Relaxed surfaces of TlAuGeTe3 (P4/mcc)

Miller indices refer to the conventional cell with roughly a = 8.6 Å, c = 21.8 Å. A slab's termination, or an adsorbate's site, needn't be the most stable one. Unless it was free, the lattice is the bulk crystal's, which may come from another functional.

A (100) slab (16 Au, 16 Ge, 48 Te and 16 Tl atoms), relaxed in r2SCAN with the first 48 atoms held:
96
Lattice="8.6756 0 0 0 21.3771 0 0 0 30.4821" pbc="T T F"
Te 1.576 3.231 11.621
Te 7.1 7.458 11.621
Te 7.1 13.919 11.621
Te 1.576 18.147 11.621
Te 7.339 0 11.68
Te 1.336 10.689 11.68
Ge 0 1.785 13.114
Tl 4.338 1.794 13.114
Au 1.498 5.344 13.114
Au 7.177 5.344 13.114
Ge 0 8.904 13.114
Tl 4.338 8.895 13.114
Ge 0 12.474 13.114
Tl 4.338 12.483 13.114
Au 1.498 16.033 13.114
Au 7.177 16.033 13.114
Ge 0 19.592 13.114
Tl 4.338 19.583 13.114
Te 1.336 0 14.547
Te 7.339 10.689 14.547
Te 7.1 3.231 14.607
Te 1.576 7.458 14.607
Te 1.576 13.919 14.607
Te 7.1 18.147 14.607
Te 2.845 3.231 15.876
Te 5.831 7.458 15.876
Te 5.831 13.919 15.876
Te 2.845 18.147 15.876
Au 4.338 5.344 15.953
Au 4.338 16.033 15.953
Te 5.771 0 16.115
Te 2.904 10.689 16.115
Ge 4.338 1.785 17.451
Tl 0 2.027 17.451
Tl 0 8.662 17.451
Ge 4.338 8.904 17.451
Ge 4.338 12.474 17.451
Tl 0 12.715 17.451
Tl 0 19.35 17.451
Ge 4.338 19.592 17.451
Te 2.904 0 18.788
Te 5.771 10.689 18.788
Au 4.338 5.344 18.95
Au 4.338 16.033 18.95
Te 5.831 3.231 19.027
Te 2.845 7.458 19.027
Te 2.845 13.919 19.027
Te 5.831 18.147 19.027
Te 3.029 3.131 7.138
Te 5.647 7.558 7.138
Te 5.647 13.819 7.138
Te 3.029 18.247 7.138
Au 4.338 5.344 7.403
Au 4.338 16.033 7.403
Te 5.937 0 7.544
Te 2.739 10.689 7.544
Ge 4.452 1.781 8.788
Tl 0.186 2.1 8.834
Tl 8.49 8.589 8.834
Ge 4.224 8.907 8.788
Ge 4.224 12.47 8.788
Tl 8.49 12.788 8.834
Tl 0.186 19.278 8.834
Ge 4.452 19.596 8.788
Te 2.971 0 10.111
Te 5.705 10.689 10.111
Te 5.886 3.257 10.394
Au 4.338 5.344 10.362
Te 2.79 7.432 10.394
Te 2.79 13.945 10.394
Au 4.338 16.033 10.362
Te 5.886 18.12 10.394
Te 1.662 3.233 20.247
Te 7.013 7.455 20.247
Te 7.013 13.922 20.247
Te 1.662 18.144 20.247
Te 7.388 0 20.251
Te 1.287 10.689 20.251
Au 7.181 5.263 21.629
Au 1.494 5.425 21.629
Au 1.494 15.952 21.629
Au 7.181 16.114 21.629
Ge 0.057 1.779 21.713
Tl 4.443 1.817 21.691
Tl 4.232 8.871 21.691
Ge 8.619 8.909 21.713
Tl 4.232 12.506 21.691
Ge 8.619 12.468 21.713
Ge 0.057 19.598 21.713
Tl 4.443 19.56 21.691
Te 1.305 0 23.184
Te 7.202 3.211 23.201
Te 1.473 7.477 23.201
Te 7.371 10.689 23.184
Te 1.473 13.9 23.201
Te 7.202 18.166 23.201

A (110) slab (16 Au, 16 Ge, 48 Te and 16 Tl atoms), relaxed in r2SCAN:
96
Lattice="12.2692 0 0 0 21.3771 0 0 0 26.6692" pbc="T T F"
Tl 6.163 8.806 7.565
Tl 6.163 12.571 7.565
Tl 0.123 2.185 7.651
Tl 0.123 19.192 7.651
Te 3.253 3.113 8.128
Te 3.253 18.264 8.128
Te 9.111 7.482 8.167
Te 9.111 13.895 8.167
Te 3.014 10.689 8.326
Te 9.462 0 8.367
Au 4.089 5.29 9.26
Au 8.079 5.388 9.276
Au 8.079 15.989 9.276
Au 4.089 16.087 9.26
Te 7.031 3.142 10.012
Te 7.031 18.236 10.012
Te 0.898 7.447 10.149
Te 11.097 10.689 10.082
Te 0.898 13.93 10.149
Te 1.146 0 10.262
Te 5.076 0 10.325
Ge 3.131 1.785 10.334
Ge 9.215 1.776 10.301
Te 5.188 7.416 10.26
Ge 3.034 8.91 10.268
Ge 9.165 8.923 10.304
Ge 3.034 12.467 10.268
Ge 9.165 12.454 10.304
Te 5.188 13.961 10.26
Ge 3.131 19.592 10.334
Ge 9.215 19.601 10.301
Te 7.165 10.689 10.392
Te 11.384 3.228 10.512
Te 11.384 18.149 10.512
Au 1.95 5.391 11.33
Au 1.95 15.986 11.33
Au 10.243 5.393 11.353
Au 10.243 15.985 11.353
Te 3.112 10.689 12.238
Te 9.116 0 12.273
Te 2.955 3.282 12.472
Te 9.222 7.486 12.475
Te 9.222 13.892 12.475
Te 2.955 18.095 12.472
Tl 6.12 2.078 13.101
Tl 0.007 8.904 13.087
Tl 0.007 12.474 13.087
Tl 6.12 19.299 13.101
Tl 0.007 1.785 13.583
Tl 6.12 8.611 13.568
Tl 6.12 12.766 13.568
Tl 0.007 19.592 13.583
Te 9.222 3.203 14.194
Te 2.955 7.407 14.197
Te 2.955 13.97 14.197
Te 9.222 18.174 14.194
Te 3.112 0 14.431
Te 9.116 10.689 14.397
Au 1.95 5.298 15.339
Au 10.243 5.296 15.317
Au 1.95 16.08 15.339
Au 10.243 16.081 15.317
Te 11.384 7.46 16.157
Te 11.384 13.917 16.157
Te 7.165 0 16.277
Ge 3.131 8.904 16.335
Te 5.076 10.689 16.344
Ge 3.131 12.473 16.335
Ge 3.034 1.779 16.401
Ge 9.165 1.766 16.365
Te 5.188 3.273 16.409
Ge 9.215 8.912 16.368
Te 1.146 10.689 16.407
Ge 9.215 12.465 16.368
Te 5.188 18.105 16.409
Ge 3.034 19.598 16.401
Ge 9.165 19.611 16.365
Te 0.898 3.242 16.52
Te 0.898 18.135 16.52
Te 11.097 0 16.587
Te 7.031 7.547 16.657
Te 7.031 13.83 16.657
Au 8.079 5.301 17.393
Au 4.089 5.399 17.409
Au 4.089 15.978 17.409
Au 8.079 16.076 17.393
Te 3.014 0 18.343
Te 9.462 10.689 18.302
Te 9.111 3.206 18.502
Te 3.253 7.575 18.541
Te 3.253 13.802 18.541
Te 9.111 18.171 18.502
Tl 0.123 8.504 19.018
Tl 0.123 12.873 19.018
Tl 6.163 1.882 19.104
Tl 6.163 19.495 19.104

A (210) slab (24 Au, 24 Ge, 72 Te and 24 Tl atoms), relaxed in r2SCAN with the first 58 atoms held:
144
Lattice="19.3993 0 0 0 21.3771 0 0 0 28.2167" pbc="T T F"
Te 7.897 3.231 11.848
Au 10.969 5.344 11.817
Au 10.969 16.033 11.817
Te 7.897 18.147 11.848
Au 4.479 5.344 11.887
Te 7.656 10.689 11.902
Au 4.479 16.033 11.887
Te 9.6 7.458 12.415
Te 9.6 13.919 12.415
Te 9.76 0 12.603
Te 5.266 0 13.097
Te 18.201 7.458 13.057
Te 18.201 13.919 13.057
Te 18.013 0 13.217
Tl 1.94 1.794 13.157
Ge 11.64 1.785 13.157
Tl 1.94 8.895 13.157
Ge 11.64 8.904 13.157
Tl 1.94 12.483 13.157
Ge 11.64 12.474 13.157
Tl 1.94 19.583 13.157
Ge 11.64 19.592 13.157
Te 5.078 7.458 13.257
Te 5.078 13.919 13.257
Te 13.519 0 13.711
Te 13.68 7.458 13.899
Te 13.68 13.919 13.899
Au 18.8 5.344 14.427
Te 15.623 10.689 14.412
Au 18.8 16.033 14.427
Te 15.382 3.231 14.466
Au 12.31 5.344 14.497
Au 12.31 16.033 14.497
Te 15.382 18.147 14.466
Te 4.51 3.231 14.96
Te 10.955 10.689 14.993
Te 4.51 18.147 14.96
Ge 17.459 1.785 15.097
Tl 7.76 2.027 15.097
Tl 7.76 8.662 15.097
Ge 17.459 8.904 15.097
Ge 17.459 12.474 15.097
Tl 7.76 12.715 15.097
Tl 7.76 19.35 15.097
Ge 17.459 19.592 15.097
Te 11.009 3.231 15.234
Te 4.564 10.689 15.201
Te 11.009 18.147 15.234
Te 0.137 3.231 15.727
Au 3.21 5.344 15.697
Au 3.21 16.033 15.697
Te 0.137 18.147 15.727
Au 16.119 5.344 15.767
Te 19.295 10.689 15.781
Au 16.119 16.033 15.767
Te 1.84 7.458 16.295
Te 1.84 13.919 16.295
Te 2 0 16.483
Te 0.317 3.097 7.191
Te 0.317 18.28 7.191
Te 0.925 10.689 7.498
Tl 3.426 2.017 7.634
Tl 3.426 19.36 7.634
Tl 3.979 8.56 7.731
Tl 3.979 12.817 7.731
Au 18.751 5.358 8.005
Au 18.751 16.019 8.005
Te 17.483 7.579 8.377
Te 17.483 13.798 8.377
Te 17.3 0 8.86
Te 6.704 7.529 9.231
Te 6.704 13.848 9.231
Te 6.255 0 9.321
Ge 19.176 1.779 9.333
Ge 0.086 8.912 9.256
Ge 0.086 12.465 9.256
Ge 19.176 19.598 9.333
Te 1.714 0 9.858
Te 2.075 7.416 10.076
Te 2.075 13.961 10.076
Te 4.011 10.689 10.505
Te 3.738 3.216 10.611
Au 0.694 5.289 10.619
Au 7.138 5.379 10.62
Au 7.138 15.998 10.62
Au 0.694 16.088 10.619
Te 3.738 18.162 10.611
Te 12.191 3.185 11.062
Te 18.761 10.689 11.102
Te 12.191 18.193 11.062
Ge 5.846 1.782 11.224
Tl 15.697 8.604 11.232
Ge 5.872 8.903 11.244
Ge 5.872 12.475 11.244
Tl 15.697 12.773 11.232
Ge 5.846 19.595 11.224
Tl 15.422 2.119 11.361
Te 18.705 3.259 11.42
Te 12.363 10.689 11.359
Te 18.705 18.118 11.42
Tl 15.422 19.258 11.361
Te 10.499 7.43 16.904
Tl 13.633 8.853 16.903
Tl 13.633 12.524 16.903
Te 10.499 13.947 16.904
Te 10.215 0 17.042
Te 16.936 0 16.958
Ge 3.855 1.772 17.009
Tl 13.46 1.84 16.973
Ge 3.853 8.906 17.022
Ge 3.853 12.471 17.022
Tl 13.46 19.537 16.973
Ge 3.855 19.605 17.009
Te 16.758 7.455 17.12
Te 16.758 13.922 17.12
Te 5.773 0 17.596
Te 5.895 7.429 17.78
Te 5.895 13.948 17.78
Au 10.996 5.265 18.242
Te 7.855 10.689 18.237
Au 10.996 16.112 18.242
Te 7.591 3.265 18.362
Au 4.59 5.259 18.36
Au 4.59 16.118 18.36
Te 7.591 18.113 18.362
Ge 9.737 8.906 18.917
Te 3.214 10.689 18.858
Ge 9.737 12.471 18.917
Ge 9.68 1.778 18.95
Ge 9.68 19.599 18.95
Te 3.236 3.177 19.09
Te 3.236 18.2 19.09
Te 11.705 3.203 19.632
Au 8.321 5.434 19.587
Au 8.321 15.943 19.587
Te 11.705 18.174 19.632
Te 11.505 10.689 19.673
Tl 5.821 1.85 20.609
Tl 5.983 8.845 20.632
Tl 5.983 12.533 20.632
Tl 5.821 19.528 20.609
Te 9.129 0 20.809
Te 8.987 7.522 20.963
Te 8.987 13.855 20.963

A (201) slab (24 Au, 24 Ge, 72 Te and 24 Tl atoms), relaxed in r2SCAN with the first 93 atoms held:
144
Lattice="8.6756 0 0 0 43.6256 0 0 0 31.0016" pbc="T T F"
Te 1.576 0.875 11.532
Te 5.771 8.484 11.537
Te 2.845 22.704 11.451
Te 7.339 30.278 11.632
Tl 0 17.238 11.95
Au 4.338 24.76 11.947
Ge 4.338 17.476 11.998
Ge 0 39.288 11.998
Tl 4.338 39.279 11.996
Te 5.831 26.847 12.292
Te 1.576 33.432 12.333
Te 7.1 5.018 12.373
Te 2.845 11.602 12.414
Ge 4.338 20.974 12.708
Ge 0 42.787 12.708
Tl 4.338 42.796 12.71
Au 4.338 13.689 12.759
Tl 0 21.211 12.756
Te 1.336 8.172 13.074
Te 2.904 29.966 13.169
Te 7.1 37.575 13.174
Te 5.831 15.745 13.255
Au 1.498 2.65 13.416
Au 7.177 2.65 13.416
Te 5.831 33.179 13.577
Te 7.1 11.35 13.658
Te 2.904 18.959 13.663
Te 1.336 40.753 13.758
Ge 0 6.138 14.124
Tl 4.338 6.129 14.122
Tl 0 27.714 14.076
Ge 4.338 27.951 14.124
Au 4.338 35.235 14.073
Te 2.845 37.322 14.417
Te 7.1 0.281 14.459
Te 1.576 15.493 14.499
Te 5.831 22.077 14.54
Ge 0 9.636 14.834
Tl 4.338 9.645 14.835
Ge 4.338 31.449 14.834
Au 4.338 24.164 14.884
Tl 0 31.686 14.882
Te 7.339 18.647 15.2
Te 1.576 4.424 15.299
Te 5.771 40.441 15.295
Te 2.845 26.221 15.381
Au 1.498 13.125 15.541
Au 7.177 13.125 15.541
Te 2.845 0.029 15.702
Te 1.576 21.825 15.784
Te 5.771 29.434 15.788
Te 7.339 7.602 15.883
Au 4.338 2.085 16.198
Ge 0 16.613 16.249
Tl 4.338 16.604 16.247
Tl 0 38.189 16.201
Ge 4.338 38.426 16.249
Te 5.831 4.172 16.543
Te 1.576 10.756 16.584
Te 7.1 25.968 16.624
Te 2.845 32.553 16.665
Ge 0 20.112 16.959
Tl 4.338 20.12 16.961
Au 4.338 34.639 17.01
Ge 4.338 41.924 16.959
Tl 0 42.161 17.007
Te 1.336 29.122 17.325
Te 2.904 7.29 17.42
Te 7.1 14.899 17.425
Te 5.831 36.696 17.506
Au 1.498 23.6 17.667
Au 7.177 23.6 17.667
Te 5.831 10.504 17.828
Te 7.1 32.3 17.909
Te 2.904 39.909 17.914
Te 1.336 18.077 18.009
Tl 0 5.038 18.327
Au 4.338 12.56 18.324
Ge 4.338 5.275 18.375
Ge 0 27.088 18.375
Tl 4.338 27.079 18.373
Te 2.845 14.647 18.669
Te 7.1 21.231 18.71
Te 1.576 36.443 18.75
Te 5.831 43.028 18.791
Au 4.338 1.489 19.136
Ge 4.338 8.774 19.085
Tl 0 9.011 19.133
Ge 0 30.587 19.085
Tl 4.338 30.595 19.087
Te 5.771 17.765 19.546
Te 7.339 39.597 19.451
Te 1.576 25.374 19.55
Te 3.252 1.619 7.116
Au 4.458 3.807 7.791
Te 5.713 6.059 7.971
Tl 0.704 43.26 8.546
Ge 4.315 0.149 8.837
Te 2.794 8.997 9.012
Te 3.429 41.482 9.08
Te 5.685 12.174 9.211
Te 7.066 33.991 9.438
Tl 8.527 6.686 9.878
Ge 4.284 7.016 9.875
Au 4.312 14.263 9.893
Te 2.928 16.441 10.125
Te 1.534 38.172 10.26
Te 6.011 1.171 10.438
Ge 4.298 10.495 10.564
Au 4.469 3.251 10.69
Tl 8.531 10.821 10.711
Tl 4.601 31.954 10.745
Te 7.376 41.327 10.93
Te 2.85 5.232 11.126
Te 5.774 19.49 11.07
Ge 8.262 32.5 11.081
Au 7.226 35.766 11.324
Au 1.518 35.861 11.424
Te 2.885 3.554 19.686
Au 1.498 34.021 19.679
Au 7.185 34.159 19.719
Te 5.805 6.766 19.985
Te 1.619 42.759 20.047
Ge 4.71 15.605 20.099
Te 7.428 28.543 20.18
Tl 8.362 15.907 20.365
Tl 4.405 37.509 20.396
Ge 0.001 37.555 20.51
Te 1.55 31.697 20.811
Te 6.87 3.259 20.861
Te 2.943 9.813 20.973
Tl 4.443 41.108 21.136
Au 4.317 11.997 21.211
Ge 0.027 41.043 21.212
Te 7.14 35.855 21.671
Au 7.098 0.834 21.764
Au 1.393 0.994 21.834
Te 0.882 6.611 21.855
Te 5.638 14.127 21.891
Ge 0.117 4.284 22.162
Te 1.281 39.007 22.287
Tl 3.797 5.06 22.49
Te 7.171 42.162 22.95
Te 1.488 2.81 23.681
